Relaxed structures: Sr2HgP2

In Sr2HgP2, every Sr atom was replaced by Ca or Ba. Each began in the structure of Sr2HgP2, and the atoms and the lattice relaxed within its symmetry.

Sr2HgP2 (I4/mmm), relaxed in PBEsol (VASP):
{"group": "I4/mmm", "cell": {"a": 4.371, "c": 15.77}, "sites": [["Hg", "2a", 0, 0, 0], ["P", "4e", 0, 0, 0.1506], ["Sr", "4e", 0, 0, 0.3395]]}

Sr2HgP2 (I4/mmm), relaxed in r2SCAN (VASP):
{"group": "I4/mmm", "cell": {"a": 4.422, "c": 15.958}, "sites": [["Hg", "2a", 0, 0, 0], ["P", "4e", 0, 0, 0.1493], ["Sr", "4e", 0, 0, 0.3388]]}

Sr2HgP2 (I4/mmm), relaxed in SOGGA (VASP):
{"group": "I4/mmm", "cell": {"a": 4.357, "c": 15.698}, "sites": [["Hg", "2a", 0, 0, 0], ["P", "4e", 0, 0, 0.1508], ["Sr", "4e", 0, 0, 0.34]]}

Sr2HgP2 (I4/mmm), relaxed in PBEsol+D3 (GPAW):
{"group": "I4/mmm", "cell": {"a": 4.34, "c": 15.702}, "sites": [["Hg", "2a", 0, 0, 0], ["P", "4e", 0, 0, 0.151], ["Sr", "4e", 0, 0, 0.3398]]}

Sr2HgP2 (I4/mmm), relaxed in LAK (VASP):
{"group": "I4/mmm", "cell": {"a": 4.445, "c": 16.202}, "sites": [["Hg", "2a", 0, 0, 0], ["P", "4e", 0, 0, 0.1489], ["Sr", "4e", 0, 0, 0.3366]]}

Sr2HgP2 (I4/mmm), relaxed in r2SCAN0 (VASP):
{"group": "I4/mmm", "cell": {"a": 4.413, "c": 15.974}, "sites": [["Hg", "2a", 0, 0, 0], ["P", "4e", 0, 0, 0.1484], ["Sr", "4e", 0, 0, 0.3378]]}

Sr2HgP2 (I4/mmm), relaxed in BLYP (SIESTA):
{"group": "I4/mmm", "cell": {"a": 4.484, "c": 16.454}, "sites": [["Hg", "2a", 0, 0, 0], ["P", "4e", 0, 0, 0.1492], ["Sr", "4e", 0, 0, 0.3368]]}

Ca2HgP2 (I4/mmm), relaxed in PBEsol (VASP):
{"group": "I4/mmm", "cell": {"a": 4.122, "c": 15.579}, "sites": [["Ca", "4e", 0, 0, 0.3342], ["Hg", "2a", 0, 0, 0], ["P", "4e", 0, 0, 0.1524]]}

Ca2HgP2 (I4/mmm), relaxed in r2SCAN (VASP):
{"group": "I4/mmm", "cell": {"a": 4.167, "c": 15.762}, "sites": [["Ca", "4e", 0, 0, 0.3335], ["Hg", "2a", 0, 0, 0], ["P", "4e", 0, 0, 0.1512]]}

Ca2HgP2 (I4/mmm), relaxed in SOGGA (VASP):
{"group": "I4/mmm", "cell": {"a": 4.101, "c": 15.473}, "sites": [["Ca", "4e", 0, 0, 0.3358], ["Hg", "2a", 0, 0, 0], ["P", "4e", 0, 0, 0.153]]}

Ca2HgP2 (I4/mmm), relaxed in PBEsol+D3 (GPAW):
{"group": "I4/mmm", "cell": {"a": 4.081, "c": 15.474}, "sites": [["Ca", "4e", 0, 0, 0.3356], ["Hg", "2a", 0, 0, 0], ["P", "4e", 0, 0, 0.1532]]}

Ca2HgP2 (I4/mmm), relaxed in LAK (VASP):
{"group": "I4/mmm", "cell": {"a": 4.178, "c": 15.974}, "sites": [["Ca", "4e", 0, 0, 0.3307], ["Hg", "2a", 0, 0, 0], ["P", "4e", 0, 0, 0.151]]}

Ca2HgP2 (I4/mmm), relaxed in r2SCAN0 (VASP):
{"group": "I4/mmm", "cell": {"a": 4.163, "c": 15.777}, "sites": [["Ca", "4e", 0, 0, 0.3328], ["Hg", "2a", 0, 0, 0], ["P", "4e", 0, 0, 0.1503]]}

Ca2HgP2 (I4/mmm), relaxed in BLYP (SIESTA):
{"group": "I4/mmm", "cell": {"a": 4.223, "c": 16.188}, "sites": [["Ca", "4e", 0, 0, 0.3323], ["Hg", "2a", 0, 0, 0], ["P", "4e", 0, 0, 0.1516]]}

Ba2HgP2 (I4/mmm), relaxed in PBEsol (VASP) (doubtful: two programs disagree under PBEsol):
{"group": "I4/mmm", "cell": {"a": 4.632, "c": 15.827}, "sites": [["Ba", "4e", 0, 0, 0.3448], ["Hg", "2a", 0, 0, 0], ["P", "4e", 0, 0, 0.1502]]}

Ba2HgP2 (I4/mmm), relaxed in r2SCAN (VASP) (doubtful: two programs disagree under PBEsol):
{"group": "I4/mmm", "cell": {"a": 4.7, "c": 16.074}, "sites": [["Ba", "4e", 0, 0, 0.3438], ["Hg", "2a", 0, 0, 0], ["P", "4e", 0, 0, 0.1483]]}

Ba2HgP2 (I4/mmm), relaxed in SOGGA (VASP):
{"group": "I4/mmm", "cell": {"a": 4.612, "c": 15.729}, "sites": [["Ba", "4e", 0, 0, 0.3456], ["Hg", "2a", 0, 0, 0], ["P", "4e", 0, 0, 0.1506]]}

Ba2HgP2 (I4/mmm), relaxed in PBEsol+D3 (GPAW):
{"group": "I4/mmm", "cell": {"a": 4.613, "c": 15.754}, "sites": [["Ba", "4e", 0, 0, 0.3455], ["Hg", "2a", 0, 0, 0], ["P", "4e", 0, 0, 0.1506]]}

Ba2HgP2 (I4/mmm), relaxed in LAK (VASP):
{"group": "I4/mmm", "cell": {"a": 4.741, "c": 16.355}, "sites": [["Ba", "4e", 0, 0, 0.3418], ["Hg", "2a", 0, 0, 0], ["P", "4e", 0, 0, 0.1476]]}

Ba2HgP2 (I4/mmm), relaxed in r2SCAN0 (VASP):
{"group": "I4/mmm", "cell": {"a": 4.691, "c": 16.121}, "sites": [["Ba", "4e", 0, 0, 0.3424], ["Hg", "2a", 0, 0, 0], ["P", "4e", 0, 0, 0.1472]]}

Ba2HgP2 (I4/mmm), relaxed in BLYP (SIESTA):
{"group": "I4/mmm", "cell": {"a": 4.786, "c": 16.667}, "sites": [["Ba", "4e", 0, 0, 0.3404], ["Hg", "2a", 0, 0, 0], ["P", "4e", 0, 0, 0.1476]]}

Ca2HgP2 (I4/mmm), held on the lattice of Sr2HgP2, relaxed in HSE06 (VASP):
{"group": "I4/mmm", "cell": {"a": 4.418, "c": 16.047}, "sites": [["Ca", "4e", 0, 0, 0.329], ["Hg", "2a", 0, 0, 0], ["P", "4e", 0, 0, 0.1501]]}

Ca2HgP2 (I4/mmm), held on the lattice of Sr2HgP2, relaxed in PBEsol (VASP):
{"group": "I4/mmm", "cell": {"a": 4.371, "c": 15.77}, "sites": [["Ca", "4e", 0, 0, 0.3307], ["Hg", "2a", 0, 0, 0], ["P", "4e", 0, 0, 0.1517]]}

Ca2HgP2 (I4/mmm), held on the lattice of Sr2HgP2, relaxed in r2SCAN (VASP):
{"group": "I4/mmm", "cell": {"a": 4.422, "c": 15.962}, "sites": [["Ca", "4e", 0, 0, 0.3302], ["Hg", "2a", 0, 0, 0], ["P", "4e", 0, 0, 0.1506]]}

Ca2HgP2 (I4/mmm), held on the lattice of Sr2HgP2, relaxed in SOGGA (VASP):
{"group": "I4/mmm", "cell": {"a": 4.357, "c": 15.698}, "sites": [["Ca", "4e", 0, 0, 0.3312], ["Hg", "2a", 0, 0, 0], ["P", "4e", 0, 0, 0.1518]]}

Ca2HgP2 (I4/mmm), held on the lattice of Sr2HgP2, relaxed in PBEsol+D3 (GPAW):
{"group": "I4/mmm", "cell": {"a": 4.34, "c": 15.699}, "sites": [["Ca", "4e", 0, 0, 0.3316], ["Hg", "2a", 0, 0, 0], ["P", "4e", 0, 0, 0.1521]]}

Ca2HgP2 (I4/mmm), held on the lattice of Sr2HgP2, relaxed in LAK (VASP):
{"group": "I4/mmm", "cell": {"a": 4.445, "c": 16.202}, "sites": [["Ca", "4e", 0, 0, 0.3275], ["Hg", "2a", 0, 0, 0], ["P", "4e", 0, 0, 0.1507]]}

Ca2HgP2 (I4/mmm), held on the lattice of Sr2HgP2, relaxed in r2SCAN0 (VASP):
{"group": "I4/mmm", "cell": {"a": 4.413, "c": 15.973}, "sites": [["Ca", "4e", 0, 0, 0.33], ["Hg", "2a", 0, 0, 0], ["P", "4e", 0, 0, 0.1498]]}

Ca2HgP2 (I4/mmm), held on the lattice of Sr2HgP2, relaxed in BLYP (SIESTA):
{"group": "I4/mmm", "cell": {"a": 4.484, "c": 16.452}, "sites": [["Ca", "4e", 0, 0, 0.3275], ["Hg", "2a", 0, 0, 0], ["P", "4e", 0, 0, 0.1511]]}
